Relaxed surfaces of Cu2FeGeSe4 (I-42m)

Miller indices refer to the conventional cell with roughly a = 5.6 Å, c = 11.2 Å. A slab's termination, or an adsorbate's site, needn't be the most stable one. Unless it was free, the lattice is the bulk crystal's, which may come from another functional.

A (001) slab (8 Cu, 4 Fe, 4 Ge and 16 Se atoms), relaxed in r2SCAN:
32
Lattice="5.6108 0 0 0 11.2215 0 0 0 25.1449" pbc="T T F"
Cu 5.609 2.804 8.303
Cu 5.609 8.415 8.303
Se 4.087 1.178 8.373
Se 1.521 4.43 8.373
Se 4.087 6.788 8.373
Se 1.521 10.041 8.373
Fe 2.806 2.804 9.731
Fe 2.806 8.415 9.731
Ge 0 0 9.846
Ge 0 5.61 9.846
Se 1.396 1.434 11.231
Se 4.212 4.178 11.231
Se 1.396 7.045 11.231
Se 4.212 9.788 11.231
Cu 2.803 0 12.535
Cu 2.803 5.61 12.535
Cu 5.609 2.806 12.61
Cu 5.609 8.417 12.61
Se 4.202 1.371 13.914
Se 1.407 4.238 13.914
Se 4.202 6.982 13.914
Se 1.407 9.849 13.914
Ge 2.805 2.806 15.299
Ge 2.805 8.416 15.299
Fe 0 0.001 15.414
Fe 0 5.612 15.414
Cu 2.804 0.001 16.842
Se 1.281 1.628 16.772
Se 4.326 3.986 16.772
Cu 2.804 5.612 16.842
Se 1.281 7.239 16.772
Se 4.326 9.597 16.772

A (001) slab (8 Cu, 4 Fe, 4 Ge and 16 Se atoms), relaxed in r2SCAN with the first 16 atoms held:
32
Lattice="5.6108 0 0 0 11.2215 0 0 0 23.8022" pbc="T T F"
Ge 0 0 9.821
Fe 2.805 2.805 9.821
Ge 0 5.611 9.821
Fe 2.805 8.416 9.821
Se 1.392 1.392 11.23
Se 4.219 4.219 11.23
Se 1.392 7.003 11.23
Se 4.219 9.83 11.23
Cu 2.805 0 12.572
Cu 0 2.805 12.572
Cu 2.805 5.611 12.572
Cu 0 8.416 12.572
Se 4.197 1.414 13.915
Se 1.414 4.197 13.915
Se 4.197 7.024 13.915
Se 1.414 9.808 13.915
Cu 5.53 2.883 8.182
Cu 5.53 8.494 8.182
Cu 1.663 1.157 8.274
Se 4.059 1.226 8.252
Se 1.6 4.337 8.255
Cu 1.663 6.767 8.274
Se 4.059 6.837 8.252
Se 1.6 9.948 8.255
Fe 0.002 0.001 15.379
Ge 2.806 2.807 15.394
Fe 0.002 5.612 15.379
Ge 2.806 8.417 15.394
Se 1.407 1.422 16.693
Se 4.202 4.195 16.693
Se 1.407 7.033 16.693
Se 4.202 9.806 16.693

A (112) slab (16 Cu, 8 Fe, 8 Ge and 32 Se atoms), relaxed in r2SCAN with the first 32 atoms held:
64
Lattice="10.4393 0 0 -1.6231 10.3123 0 0 0 24.6182" pbc="T T F"
Ge 0.115 0.135 10.288
Cu 3.827 1.424 10.288
Fe 7.539 2.713 10.288
Cu 0.812 4.002 10.288
Ge 4.523 5.291 10.288
Cu 8.235 6.58 10.288
Fe 1.508 7.869 10.288
Cu 5.22 9.158 10.288
Se 8.316 0.545 11.112
Se 1.606 1.878 11.061
Se 5.277 3.144 11.112
Se 9.041 4.47 11.086
Se 2.285 5.702 11.112
Se 6.014 7.034 11.061
Se -0.754 8.3 11.112
Se 3.01 9.626 11.086
Cu 8.351 0.609 13.506
Fe 1.623 1.899 13.506
Cu 5.335 3.188 13.506
Ge 9.047 4.477 13.506
Cu 2.319 5.766 13.506
Fe 6.031 7.055 13.506
Cu -0.696 8.344 13.506
Ge 3.016 9.633 13.506
Se 6.129 1.064 14.279
Se 9.8 2.329 14.33
Se 3.125 3.656 14.304
Se 6.808 4.887 14.33
Se 0.098 6.22 14.279
Se 3.769 7.485 14.33
Se 7.533 8.812 14.304
Se 0.777 10.043 14.33
Ge 6.02 0.929 6.555
Ge -0.011 6.085 6.555
Cu 9.672 2.279 7.704
Cu 6.79 4.747 7.703
Cu 3.641 7.435 7.704
Cu 0.759 9.904 7.703
Se 0.124 0.135 7.846
Se 3.891 1.308 7.847
Se 7.405 2.548 7.85
Se 0.69 4.041 7.847
Se 4.532 5.291 7.846
Se 8.299 6.464 7.847
Se 1.374 7.704 7.85
Se 5.098 9.197 7.847
Fe 2.978 3.479 7.992
Fe 7.386 8.635 7.992
Ge 3.14 3.696 16.748
Ge 7.548 8.852 16.748
Fe 6.121 1.075 16.778
Cu 9.825 2.331 16.767
Cu 6.772 4.935 16.76
Fe 0.09 6.231 16.778
Cu 3.794 7.487 16.767
Cu 0.741 10.091 16.76
Se 7.573 2.779 17.359
Se 1.542 7.935 17.359
Se 0.168 0.223 17.581
Se 3.851 1.536 17.568
Se 0.894 4.066 17.571
Se 4.576 5.379 17.581
Se 8.259 6.692 17.568
Se 5.302 9.222 17.571

A (110) slab (12 Cu, 6 Fe, 6 Ge and 24 Se atoms), relaxed in r2SCAN with the first 16 atoms held:
48
Lattice="6.7836 0 0 2.4978 12.8725 0 0 0 24.074" pbc="T T F"
Ge 0 0 11.037
Se 2.294 0.773 11.037
Fe 2.32 3.218 11.037
Se 4.632 4.016 11.037
Ge 4.641 6.436 11.037
Se 6.934 7.209 11.037
Fe 6.961 9.654 11.037
Se 2.489 10.452 11.037
Cu 3.392 0 13.021
Se 5.641 0.824 13.006
Cu 5.712 3.218 13.021
Se 1.178 4.042 13.037
Cu 1.249 6.436 13.021
Se 3.498 7.26 13.006
Cu 3.569 9.654 13.021
Se 5.819 10.478 13.037
Ge 2.209 3.277 6.832
Ge 6.85 9.714 6.832
Se 4.658 3.885 6.913
Se 2.515 10.321 6.913
Se 2.395 0.771 6.971
Se 7.036 7.208 6.971
Fe 5.24 5.972 7.873
Fe 3.097 12.408 7.873
Cu 5.744 3.366 8.956
Se 1.272 4.001 9.046
Cu 8.008 6.403 8.999
Cu 3.601 9.803 8.956
Se 5.913 10.437 9.046
Cu 5.865 12.839 8.999
Se 5.66 0.858 9.082
Se 3.517 7.294 9.082
Se 2.235 0.799 14.967
Se 4.58 4.037 14.974
Se 6.876 7.235 14.967
Se 2.437 10.473 14.974
Fe 6.694 0.047 15.098
Ge 2.272 3.242 15.051
Fe 4.551 6.483 15.098
Ge 6.913 9.679 15.051
Cu 1.668 6.213 16.349
Cu 6.309 12.65 16.349
Cu 6.068 2.928 16.382
Cu 3.925 9.364 16.382
Se 1.266 3.998 17.013
Se 5.907 10.434 17.013
Se 5.748 0.765 17.095
Se 3.605 7.201 17.095

A (110) slab (12 Cu, 6 Fe, 6 Ge and 24 Se atoms), relaxed in r2SCAN with the first 16 atoms held:
48
Lattice="6.7836 0 0 2.4978 12.8725 0 0 0 24.074" pbc="T T F"
Ge 0 0 11.037
Se 2.294 0.773 11.037
Fe 2.32 3.218 11.037
Se 4.632 4.016 11.037
Ge 4.641 6.436 11.037
Se 6.934 7.209 11.037
Fe 6.961 9.654 11.037
Se 2.489 10.452 11.037
Cu 3.392 0 13.021
Se 5.641 0.824 13.006
Cu 5.712 3.218 13.021
Se 1.178 4.042 13.037
Cu 1.249 6.436 13.021
Se 3.498 7.26 13.006
Cu 3.569 9.654 13.021
Se 5.819 10.478 13.037
Ge 2.23 3.298 6.833
Ge 6.871 9.735 6.833
Se 2.427 0.795 6.943
Se 4.675 3.893 6.931
Se 7.068 7.231 6.943
Se 2.532 10.329 6.931
Fe 5.187 6.051 7.785
Fe 3.044 12.487 7.785
Cu 5.745 3.342 8.973
Cu 7.975 6.403 8.98
Cu 3.602 9.779 8.973
Cu 5.832 12.839 8.98
Se 5.641 0.853 9.096
Se 1.266 4.003 9.063
Se 3.498 7.289 9.096
Se 5.907 10.44 9.063
Se 2.236 0.794 14.972
Ge 2.291 3.233 15.044
Se 4.589 4.053 14.976
Se 6.877 7.231 14.972
Ge 6.931 9.67 15.044
Se 2.446 10.489 14.976
Fe 6.685 0.064 15.107
Fe 4.542 6.5 15.107
Cu 6.059 2.905 16.377
Cu 1.659 6.209 16.366
Cu 3.916 9.342 16.377
Cu 6.3 12.645 16.366
Se 1.26 3.986 16.998
Se 5.901 10.422 16.998
Se 5.738 0.755 17.123
Se 3.595 7.191 17.123

A (111) slab (24 Cu, 12 Fe, 12 Ge and 48 Se atoms), relaxed in r2SCAN with the first 38 atoms held:
96
Lattice="12.3527 0 0 -5.097 15.0288 0 0 0 24.8737" pbc="T T F"
Se 9.338 3.167 10.31
Se 6.789 10.681 10.31
Fe 2.548 0.864 10.802
Ge 1.274 4.622 10.802
Fe 0 8.379 10.802
Ge -1.274 12.136 10.802
Se 0.652 2.332 11.28
Se -0.613 6.06 11.28
Se -1.897 9.846 11.28
Se -3.161 13.574 11.28
Cu 6.274 0.033 11.735
Cu 5 3.79 11.735
Cu 3.725 7.547 11.735
Cu 2.451 11.305 11.735
Se 4.445 1.508 12.205
Se 3.161 5.261 12.176
Se 1.897 9.022 12.205
Se 0.613 12.776 12.176
Fe 8.725 2.959 12.668
Ge 7.451 6.716 12.668
Fe 6.176 10.473 12.668
Ge 4.902 14.231 12.668
Se 8.112 0.64 13.146
Se 6.828 4.427 13.146
Se 5.564 8.155 13.146
Se 4.279 11.941 13.146
Cu 0.097 2.128 13.601
Cu -1.177 5.885 13.601
Cu -2.451 9.642 13.601
Cu -3.725 13.399 13.601
Se 9.338 7.356 14.042
Se 6.789 14.871 14.042
Se 10.622 3.602 14.071
Se 8.073 11.117 14.071
Ge 3.823 1.296 14.535
Fe 2.548 5.054 14.535
Ge 1.274 8.811 14.535
Fe 0 12.568 14.535
Ge 1.22 0.409 6.674
Ge -1.328 7.923 6.674
Se 11.54 1.758 7.371
Se 10.224 5.624 7.371
Se 8.992 9.273 7.371
Se 7.675 13.138 7.371
Fe -0.665 3.958 8.242
Fe -3.214 11.473 8.242
Se 2.95 1.001 8.409
Se 1.709 4.765 8.437
Se 0.402 8.515 8.409
Se -0.839 12.279 8.437
Ge 7.653 2.593 8.508
Ge 5.105 10.107 8.508
Cu 3.513 3.241 8.636
Cu 2.202 7.073 8.648
Cu 0.965 10.755 8.636
Cu -0.346 14.587 8.648
Se 6.822 0.321 9.371
Se 5.617 3.899 9.367
Se 4.274 7.835 9.371
Se 3.068 11.414 9.367
Cu 11.209 1.783 9.725
Cu 9.993 5.4 9.722
Fe 5.994 6.226 9.716
Cu 8.66 9.298 9.725
Cu 7.444 12.914 9.722
Fe 3.445 13.74 9.716
Se 8.203 6.969 10.349
Se 5.655 14.483 10.349
Se 1.928 2.752 14.993
Se 0.654 6.509 14.996
Se -0.621 10.266 14.993
Se -1.895 14.024 14.996
Cu 7.399 0.471 15.454
Cu 6.156 4.173 15.469
Cu 4.851 7.985 15.454
Cu 3.608 11.688 15.469
Se 4.368 5.686 15.769
Se 1.82 13.2 15.769
Se 5.578 1.909 15.972
Se 3.03 9.423 15.972
Ge 9.887 3.363 16.398
Fe 8.586 7.113 16.425
Ge 7.338 10.877 16.398
Fe 6.037 14.628 16.425
Se 9.243 1.092 16.885
Cu 0.646 2.292 16.895
Se 7.998 4.782 16.889
Cu -0.635 6.103 16.903
Se 6.694 8.606 16.885
Cu -1.903 9.806 16.895
Se 5.45 12.296 16.889
Cu -3.184 13.618 16.903
Se 0.551 0.189 17.828
Se -0.692 3.958 17.825
Se -1.998 7.703 17.828
Se -3.24 11.472 17.825

A (111) slab (24 Cu, 12 Fe, 12 Ge and 48 Se atoms), relaxed in r2SCAN with the first 38 atoms held:
96
Lattice="12.3527 0 0 -5.097 15.0288 0 0 0 24.8737" pbc="T T F"
Se 9.338 3.167 10.31
Se 6.789 10.681 10.31
Fe 2.548 0.864 10.802
Ge 1.274 4.622 10.802
Fe 0 8.379 10.802
Ge -1.274 12.136 10.802
Se 0.652 2.332 11.28
Se -0.613 6.06 11.28
Se -1.897 9.846 11.28
Se -3.161 13.574 11.28
Cu 6.274 0.033 11.735
Cu 5 3.79 11.735
Cu 3.725 7.547 11.735
Cu 2.451 11.305 11.735
Se 4.445 1.508 12.205
Se 3.161 5.261 12.176
Se 1.897 9.022 12.205
Se 0.613 12.776 12.176
Fe 8.725 2.959 12.668
Ge 7.451 6.716 12.668
Fe 6.176 10.473 12.668
Ge 4.902 14.231 12.668
Se 8.112 0.64 13.146
Se 6.828 4.427 13.146
Se 5.564 8.155 13.146
Se 4.279 11.941 13.146
Cu 0.097 2.128 13.601
Cu -1.177 5.885 13.601
Cu -2.451 9.642 13.601
Cu -3.725 13.399 13.601
Se 9.338 7.356 14.042
Se 6.789 14.871 14.042
Se 10.622 3.602 14.071
Se 8.073 11.117 14.071
Ge 3.823 1.296 14.535
Fe 2.548 5.054 14.535
Ge 1.274 8.811 14.535
Fe 0 12.568 14.535
Ge 1.208 0.408 6.673
Ge -1.341 7.923 6.673
Se 11.544 1.736 7.383
Se 10.212 5.642 7.377
Se 8.995 9.25 7.383
Se 7.664 13.156 7.377
Fe -0.533 4.009 8.002
Fe -3.081 11.523 8.002
Se 2.959 0.999 8.424
Se 1.785 4.788 8.449
Se 0.41 8.514 8.424
Se -0.764 12.302 8.449
Ge 7.672 2.597 8.52
Ge 5.123 10.112 8.52
Cu 3.545 3.226 8.655
Cu 2.225 7.098 8.654
Cu 0.996 10.74 8.655
Cu -0.323 14.613 8.654
Se 6.845 0.329 9.381
Se 5.64 3.901 9.378
Se 4.296 7.843 9.381
Se 3.092 11.415 9.378
Cu 11.209 1.789 9.73
Cu 10.003 5.392 9.721
Fe 6.007 6.227 9.739
Cu 8.661 9.303 9.73
Cu 7.455 12.906 9.721
Fe 3.459 13.741 9.739
Se 8.209 6.967 10.366
Se 5.661 14.482 10.366
Se 1.929 2.749 14.997
Se 0.655 6.509 14.998
Se -0.62 10.264 14.997
Se -1.894 14.024 14.998
Cu 7.405 0.458 15.456
Cu 6.157 4.161 15.462
Cu 4.857 7.972 15.456
Cu 3.608 11.675 15.462
Se 4.372 5.678 15.771
Se 1.823 13.193 15.771
Se 5.582 1.901 15.969
Se 3.034 9.416 15.969
Ge 9.889 3.358 16.4
Fe 8.594 7.111 16.422
Ge 7.34 10.873 16.4
Fe 6.046 14.625 16.422
Se 9.248 1.086 16.88
Cu 0.65 2.279 16.898
Se 8 4.777 16.881
Cu -0.633 6.098 16.904
Se 6.699 8.601 16.88
Cu -1.899 9.793 16.898
Se 5.452 12.291 16.881
Cu -3.181 13.613 16.904
Se 0.551 0.181 17.839
Se -0.688 3.952 17.823
Se -1.998 7.695 17.839
Se -3.236 11.467 17.823
